Relaxed structures: P63/mmc Zr2N2S(0001) on R-3m Sr3V2O8(0001)

7 cells of Zr2N2S(0001) on 3 of Sr3V2O8(0001), with [5-4-10] along [10-10]; the film is strained by +1.1% and +1.1% in the plane and −0.7% along its normal. The learned potential PET-MAD placed the film on the substrate, for up to three pairs of terminations. DFT then relaxed up to 6 Å on each side of the interface, with the rest of the substrate held and the rest of the film rigid, and the same atoms of each slab alone.

The interface (56 N, 72 O, 28 S, 27 Sr, 18 V and 56 Zr atoms), relaxed in r2SCAN+rVV10:
257
Lattice="0 9.6626 0 -8.3681 -4.8313 0 0 0 60.48" pbc="T T F"
Sr -5.675 0.011 7.726
Sr -0.097 0.011 7.726
Sr -2.886 4.842 7.726
O -3.163 0.122 7.967
O -5.952 4.954 7.967
O -0.373 4.954 7.967
O -6.923 2.178 8.155
O -1.344 2.178 8.155
O -4.133 7.01 8.155
O -6.857 -2.105 8.355
O -4.067 2.726 8.355
O -1.278 7.558 8.355
V -5.629 -3.225 8.738
V -2.84 1.606 8.738
V -0.05 6.438 8.738
O -5.387 -0.157 10.005
O -8.177 4.674 10.005
O -2.598 4.674 10.005
Sr -2.954 -1.417 10.143
Sr -5.744 3.414 10.143
Sr -0.165 3.414 10.143
O -8.273 1.289 10.411
O -2.694 1.289 10.411
O -5.483 6.12 10.411
V -5.585 0.002 11.684
V -0.006 0.002 11.684
V -2.795 4.833 11.684
O -6.971 -0.84 12.216
O -5.649 1.635 12.179
O -0.07 1.635 12.179
O -4.181 3.991 12.216
O -2.86 6.466 12.179
O -1.392 8.823 12.216
O -4.212 -0.753 12.351
O -7.001 4.078 12.351
O -1.423 4.078 12.351
Sr -5.579 -3.221 12.823
Sr -2.789 1.61 12.823
Sr 0 6.442 12.823
Sr -2.789 -1.61 14.243
Sr -5.579 3.221 14.243
Sr 0 3.221 14.243
O -6.973 -4.026 14.841
O -5.579 -1.611 14.841
O -6.974 0.806 14.841
O -4.183 0.806 14.841
O -1.395 0.806 14.841
O -2.789 3.22 14.841
O -4.185 5.637 14.841
O -1.394 5.637 14.841
O 0 8.051 14.841
V -5.579 0 15.426
V 0 0 15.426
V -2.789 4.831 15.426
O -2.789 -1.61 16.653
O -5.579 3.221 16.653
O 0 3.221 16.653
Sr -5.579 -3.221 16.889
Sr -2.789 1.61 16.889
Sr 0 6.442 16.889
O -5.579 0 17.125
O 0 0 17.125
O -2.789 4.831 17.125
V -2.789 -1.61 18.352
V -5.579 3.221 18.352
V 0 3.221 18.352
O -6.973 -2.416 18.937
O -4.185 -2.416 18.937
O -2.789 0.001 18.937
O -6.974 2.415 18.937
O -4.183 2.415 18.937
O -1.395 2.415 18.937
O -5.579 4.832 18.937
O 0 4.832 18.937
O -1.394 7.247 18.937
Sr -5.579 0 19.535
Sr 0 0 19.535
Sr -2.789 4.831 19.535
Sr -5.579 -3.221 20.955
Sr -2.789 1.61 20.955
Sr 0 6.442 20.955
O -4.151 3.922 21.44
O -1.358 8.71 21.397
O -5.747 1.609 21.514
O -6.874 -1.014 21.57
O -0.126 1.623 21.604
O -6.882 4.219 21.617
O -1.293 4.196 21.551
O -4.124 -0.639 21.683
O -3.08 6.465 21.767
V -5.571 3.212 22.09
V -2.758 -1.547 22.175
V -0.007 3.233 22.169
O -8.152 1.713 23.304
O -2.584 1.943 23.277
Sr -0.114 0.004 23.638
Sr -2.872 4.628 23.55
Sr -5.809 -0.048 23.701
O -2.435 -1.315 23.806
O -5.36 3.221 23.756
O -8.293 -1.488 23.857
V -2.841 1.689 24.95
O -6.497 5.642 24.913
V -0.065 6.493 24.982
O -4.219 0.782 25.356
O -1.579 5.812 25.409
O -4.704 -2.161 25.521
O -1.451 0.974 25.62
O -8.302 3.236 25.626
O -3.013 3.241 25.63
O -7.184 0.727 25.66
V -5.766 -3.264 26.201
Sr -2.494 -1.321 26.242
Sr -5.685 2.915 26.157
Sr -0.601 3.584 26.351
O -7.004 -2.42 27.132
O -4.964 5.064 27.074
N -6.386 3.261 28.789
N -2.638 4.06 28.821
N -1.613 7.577 28.831
N -7.633 -0.058 28.855
N -3.985 0.627 28.883
N -0.477 1.248 28.89
N -5.025 -2.717 28.998
Zr -4.693 4.81 29.114
Zr -7.11 -2.164 29.209
Zr -5.993 1.289 29.446
Zr -8.365 4.059 29.392
Zr -2.37 1.979 29.452
Zr -1.178 5.47 29.459
Zr -3.576 -1.4 29.572
S -4.365 2.716 31.24
S -6.729 5.448 31.177
S -5.589 -0.734 31.297
S -1.953 -0.059 31.31
S -7.955 2.019 31.265
S -0.76 3.376 31.271
S -3.141 6.123 31.285
Zr -7.149 -2.131 33.136
Zr -4.755 4.767 33.128
Zr -3.558 -1.445 33.168
Zr -5.946 1.319 33.156
Zr -2.362 2.014 33.154
Zr -8.337 4.083 33.154
Zr -1.172 5.453 33.156
N -5.156 -2.827 33.573
N -7.544 -0.058 33.582
N -3.956 0.63 33.584
N -0.364 1.317 33.579
N -6.349 3.393 33.575
N -2.766 4.076 33.584
N -1.563 7.531 33.585
N -7.144 -2.133 35.312
N -3.558 -1.443 35.312
N -5.949 1.318 35.312
N -2.362 2.008 35.312
N -8.34 4.079 35.312
N -4.753 4.769 35.312
N -1.167 5.459 35.312
Zr -5.153 -2.824 35.743
Zr -7.544 -0.063 35.743
Zr -3.957 0.627 35.743
Zr -0.371 1.318 35.743
Zr -6.348 3.388 35.743
Zr -2.762 4.078 35.743
Zr -1.566 7.529 35.743
S -5.551 -0.754 37.632
S -1.964 -0.063 37.632
S -7.941 2.007 37.632
S -4.355 2.697 37.632
S -0.769 3.387 37.632
S -6.746 5.458 37.632
S -3.16 6.148 37.632
Zr -5.153 -2.824 39.519
Zr -7.543 -0.063 39.519
Zr -3.957 0.627 39.519
Zr -0.371 1.317 39.519
Zr -6.348 3.388 39.519
Zr -2.762 4.078 39.519
Zr -1.566 7.529 39.519
N -7.145 -2.134 39.951
N -3.558 -1.444 39.951
N -5.949 1.317 39.951
N -2.363 2.007 39.951
N -8.34 4.078 39.951
N -4.754 4.768 39.951
N -1.168 5.458 39.951
N -5.153 -2.824 41.689
N -7.544 -0.063 41.689
N -3.957 0.627 41.689
N -0.371 1.318 41.689
N -6.348 3.388 41.689
N -2.762 4.078 41.689
N -1.566 7.529 41.689
Zr -7.144 -2.134 42.12
Zr -3.558 -1.443 42.12
Zr -5.949 1.317 42.12
Zr -2.363 2.008 42.12
Zr -8.34 4.078 42.12
Zr -4.753 4.768 42.12
Zr -1.167 5.459 42.12
S -5.551 -0.753 44.008
S -1.965 -0.063 44.008
S -7.942 2.008 44.008
S -4.356 2.698 44.008
S -0.769 3.388 44.008
S -6.747 5.459 44.008
S -3.16 6.149 44.008
Zr -7.144 -2.133 45.895
Zr -3.558 -1.443 45.895
Zr -5.949 1.318 45.895
Zr -2.363 2.008 45.895
Zr -8.34 4.079 45.895
Zr -4.754 4.769 45.895
Zr -1.167 5.459 45.895
N -5.153 -2.823 46.327
N -7.543 -0.062 46.327
N -3.957 0.628 46.327
N -0.371 1.318 46.327
N -6.348 3.389 46.327
N -2.762 4.079 46.327
N -1.566 7.53 46.327
N -7.144 -2.133 48.065
N -3.558 -1.443 48.065
N -5.949 1.318 48.065
N -2.362 2.008 48.065
N -8.34 4.079 48.065
N -4.753 4.769 48.065
N -1.167 5.459 48.065
Zr -5.152 -2.821 48.484
Zr -7.543 -0.06 48.484
Zr -3.956 0.63 48.484
Zr -0.37 1.321 48.484
Zr -6.347 3.391 48.484
Zr -2.761 4.081 48.484
Zr -1.565 7.532 48.484
S -5.552 -0.753 50.373
S -1.966 -0.063 50.373
S -7.943 2.008 50.373
S -4.356 2.698 50.373
S -0.77 3.388 50.373
S -6.747 5.459 50.373
S -3.161 6.149 50.373
Zr -5.158 -2.825 52.239
Zr -7.548 -0.064 52.239
Zr -3.962 0.626 52.239
Zr -0.376 1.316 52.239
Zr -6.353 3.387 52.239
Zr -2.767 4.077 52.239
Zr -1.571 7.528 52.239
N -7.152 -2.134 52.759
N -3.566 -1.443 52.759
N -5.957 1.318 52.759
N -2.37 2.008 52.759
N -8.348 4.078 52.759
N -4.761 4.768 52.759
N -1.175 5.459 52.759

The strained slab of P63/mmc Zr2N2S(0001) alone (56 N, 28 S and 56 Zr atoms), relaxed in r2SCAN+rVV10:
140
Lattice="0 9.6626 0 -8.3681 -4.8313 0 0 0 38.4" pbc="T T F"
N -5.152 -2.833 7.275
N -7.543 -0.073 7.275
N -3.957 0.617 7.275
N -0.37 1.307 7.275
N -6.347 3.378 7.275
N -2.762 4.068 7.275
N -1.566 7.519 7.275
Zr -7.144 -2.144 7.775
Zr -3.558 -1.454 7.775
Zr -5.949 1.307 7.775
Zr -2.363 1.997 7.775
Zr -8.34 4.068 7.775
Zr -4.753 4.758 7.775
Zr -1.167 5.449 7.776
S -5.55 -0.765 9.645
S -1.964 -0.074 9.645
S -7.941 1.996 9.645
S -4.355 2.686 9.645
S -0.768 3.376 9.645
S -6.746 5.447 9.645
S -3.159 6.137 9.645
Zr -7.144 -2.146 11.527
Zr -3.558 -1.456 11.527
Zr -5.949 1.305 11.527
Zr -2.362 1.995 11.527
Zr -8.34 4.066 11.527
Zr -4.753 4.756 11.527
Zr -1.167 5.446 11.527
N -5.151 -2.836 11.958
N -7.542 -0.076 11.958
N -3.956 0.615 11.958
N -0.37 1.305 11.958
N -6.347 3.375 11.958
N -2.76 4.066 11.958
N -1.565 7.516 11.958
N -7.143 -2.147 13.689
N -3.557 -1.457 13.689
N -5.947 1.304 13.689
N -2.361 1.994 13.689
N -8.338 4.065 13.689
N -4.752 4.755 13.689
N -1.166 5.445 13.689
Zr -5.152 -2.837 14.12
Zr -7.542 -0.076 14.12
Zr -3.956 0.614 14.12
Zr -0.37 1.304 14.12
Zr -6.347 3.375 14.12
Zr -2.761 4.065 14.12
Zr -1.565 7.516 14.12
S -5.55 -0.767 16.009
S -1.963 -0.077 16.009
S -7.94 1.993 16.009
S -4.354 2.684 16.009
S -0.768 3.374 16.009
S -6.745 5.444 16.009
S -3.159 6.135 16.009
Zr -5.151 -2.838 17.896
Zr -7.542 -0.077 17.896
Zr -3.956 0.613 17.896
Zr -0.37 1.304 17.896
Zr -6.347 3.374 17.896
Zr -2.76 4.064 17.896
Zr -1.565 7.515 17.896
N -7.144 -2.147 18.327
N -3.557 -1.457 18.327
N -5.948 1.304 18.327
N -2.362 1.994 18.327
N -8.339 4.064 18.327
N -4.753 4.755 18.327
N -1.166 5.445 18.327
N -5.152 -2.837 20.065
N -7.542 -0.076 20.065
N -3.956 0.614 20.065
N -0.37 1.304 20.065
N -6.347 3.374 20.065
N -2.761 4.065 20.065
N -1.565 7.516 20.065
Zr -7.143 -2.147 20.497
Zr -3.557 -1.457 20.497
Zr -5.948 1.304 20.497
Zr -2.361 1.994 20.497
Zr -8.339 4.065 20.497
Zr -4.752 4.755 20.497
Zr -1.166 5.445 20.497
S -5.55 -0.767 22.384
S -1.964 -0.076 22.384
S -7.941 1.994 22.384
S -4.354 2.684 22.384
S -0.768 3.375 22.384
S -6.745 5.445 22.384
S -3.159 6.135 22.384
Zr -7.143 -2.146 24.271
Zr -3.557 -1.456 24.271
Zr -5.948 1.305 24.271
Zr -2.361 1.995 24.271
Zr -8.339 4.065 24.271
Zr -4.752 4.756 24.271
Zr -1.166 5.446 24.271
N -5.151 -2.837 24.703
N -7.542 -0.076 24.703
N -3.956 0.614 24.703
N -0.37 1.305 24.703
N -6.347 3.375 24.703
N -2.76 4.065 24.703
N -1.565 7.516 24.703
N -7.143 -2.147 26.441
N -3.557 -1.457 26.441
N -5.947 1.304 26.441
N -2.361 1.994 26.441
N -8.338 4.065 26.441
N -4.752 4.755 26.441
N -1.166 5.445 26.441
Zr -5.151 -2.834 26.86
Zr -7.541 -0.073 26.86
Zr -3.955 0.617 26.86
Zr -0.369 1.307 26.86
Zr -6.346 3.377 26.86
Zr -2.76 4.068 26.86
Zr -1.564 7.519 26.86
S -5.551 -0.767 28.749
S -1.964 -0.076 28.749
S -7.941 1.994 28.749
S -4.355 2.684 28.749
S -0.769 3.375 28.749
S -6.746 5.445 28.749
S -3.16 6.135 28.749
Zr -5.157 -2.838 30.616
Zr -7.547 -0.078 30.616
Zr -3.961 0.613 30.616
Zr -0.375 1.303 30.616
Zr -6.352 3.373 30.616
Zr -2.766 4.063 30.616
Zr -1.57 7.514 30.616
N -7.151 -2.147 31.135
N -3.565 -1.457 31.135
N -5.956 1.304 31.135
N -2.369 1.994 31.135
N -8.346 4.065 31.135
N -4.76 4.755 31.135
N -1.174 5.445 31.135
